Relaxed crystal structures

CdZnPBr (Pna21), relaxed in r2SCAN:
{"group": "Pna2_1", "cell": {"a": 7.474, "b": 8.35, "c": 6.825}, "sites": [["P", "4a", 0.0876, 0.1102, 0], ["Br", "4a", 0.4014, 0.1339, 0.4738], ["Zn", "4a", 0.0441, 0.0895, 0.3281], ["Cd", "4a", 0.3998, 0.1605, 0.9003]]}

CdZnS2 (Pna21), relaxed in r2SCAN:
{"group": "Pna2_1", "cell": {"a": 6.866, "b": 7.992, "c": 6.506}, "sites": [["Zn", "4a", 0.0783, 0.126, 0], ["Cd", "4a", 0.4124, 0.1235, 0.4998], ["S", "4a", 0.0677, 0.1116, 0.3592], ["S", "4a", 0.4034, 0.1386, 0.8912]]}

CuCd2Zn4AlS8 (P-42m), relaxed in r2SCAN:
{"group": "P-42m", "cell": {"a": 5.46, "c": 11.055}, "sites": [["Cu", "1a", 0, 0, 0], ["Al", "1d", 0.5, 0.5, 0], ["Zn", "4m", 0, 0.5, 0.234], ["Cd", "1c", 0, 0, 0.5], ["Cd", "1b", 0.5, 0.5, 0.5], ["S", "4n", 0.2537, 0.2537, 0.1132], ["S", "4n", 0.2488, 0.2488, 0.6466]]}
